Relaxed point defects in YWN2 (P-1)

Each is one defect in a periodic cell, named by the atoms that it adds and removes. Nearby atoms may have rearranged, and its site needn't be the most stable one. Unless it was free, the lattice is the bulk crystal's, which may come from another functional.

One N vacancy (N47W24Y24, net moment 0.9 μB), relaxed in r2SCAN:
95
Lattice="-9.6429 -5.4887 0.0063 -7.9003 6.5051 5.3161 12.5717 -14.8061 -21.3002" pbc="T T T"
W 5.502 -18.745 -21.217
N 8.615 -15.233 -20.164
N 3.729 -18.031 -20.085
Y 7.002 -14.349 -18.66
Y 2.178 -17.061 -18.642
N 7.016 -10.643 -17.315
N 0.608 -16.089 -17.21
N 5.407 -13.418 -17.135
N 2.26 -13.349 -17.091
W -1.11 -15.396 -15.983
W 3.958 -12.265 -15.968
W 6.907 -12.331 -15.988
W 2.149 -9.868 -15.97
W 5.55 -9.855 -15.979
W 0.535 -12.296 -15.925
N 0.615 -14.34 -14.9
N 3.854 -8.792 -14.899
N -2.581 -14.277 -14.831
N 2.264 -11.581 -14.738
N 5.457 -11.531 -14.632
Y -0.969 -13.349 -13.362
Y 0.666 -10.598 -13.351
Y -4.13 -13.317 -13.321
Y -2.53 -10.576 -13.348
Y 3.855 -10.609 -13.301
Y 2.294 -7.831 -13.315
N -4.123 -9.672 -12.006
N 2.224 -9.713 -11.994
N -0.902 -9.631 -11.893
N 3.89 -6.944 -11.81
N -2.525 -12.388 -11.72
N 0.724 -6.871 -11.747
W -4.245 -11.347 -10.663
W -2.627 -8.949 -10.672
W 2.442 -5.793 -10.65
W -0.82 -11.314 -10.639
W -5.59 -8.868 -10.65
W 0.798 -8.911 -10.633
N -0.919 -7.864 -9.562
N -4.082 -7.78 -9.512
N 2.299 -7.826 -9.488
N -2.539 -10.638 -9.409
N 0.715 -5.12 -9.434
N -5.698 -10.556 -9.31
Y -4.116 -9.651 -7.99
Y -7.31 -9.627 -8.002
Y -5.697 -6.862 -7.984
Y -2.489 -6.896 -7.994
Y 0.705 -6.915 -7.976
Y -0.855 -4.124 -7.998
N 0.731 -3.211 -6.689
N -5.691 -8.675 -6.556
N -2.423 -3.134 -6.564
N -7.285 -5.958 -6.479
N -0.892 -5.998 -6.485
N -4.053 -5.928 -6.41
W -7.422 -7.996 -5.338
W -5.776 -4.879 -5.335
W 0.618 -4.916 -5.348
W -2.342 -4.847 -5.315
W -4.15 -2.472 -5.337
W -0.712 -2.435 -5.326
N -5.697 -6.922 -4.231
N -8.849 -6.844 -4.165
N -2.446 -1.398 -4.241
N -4.074 -4.167 -4.084
N -7.206 -4.081 -3.975
N -0.829 -4.119 -3.989
Y -2.441 -3.222 -2.663
Y -0.816 -0.454 -2.677
Y -4.008 -0.423 -2.658
Y -7.255 -5.955 -2.645
Y -8.816 -3.183 -2.641
Y -5.624 -3.184 -2.617
N -10.432 -2.256 -1.343
N -4.019 -2.284 -1.282
N -7.212 -2.221 -1.179
N -2.406 0.461 -1.162
N -8.841 -5.02 -1.106
N -5.578 0.559 -1.125
W -10.537 -3.946 -0.018
W -11.883 -1.456 0.007
W -8.944 -1.503 -0.007
W -5.535 -1.535 0.032
W -3.858 1.612 -0.003
N -7.226 -0.427 1.072
N -10.38 -0.364 1.153
N -5.576 2.288 1.22
N -11.987 -3.148 1.334
Y -8.762 0.505 2.649
Y -7.138 3.267 2.649
Y -11.965 0.534 2.674
Y -3.951 3.248 2.653
N -8.724 4.24 4.074
N -13.553 1.465 4.204
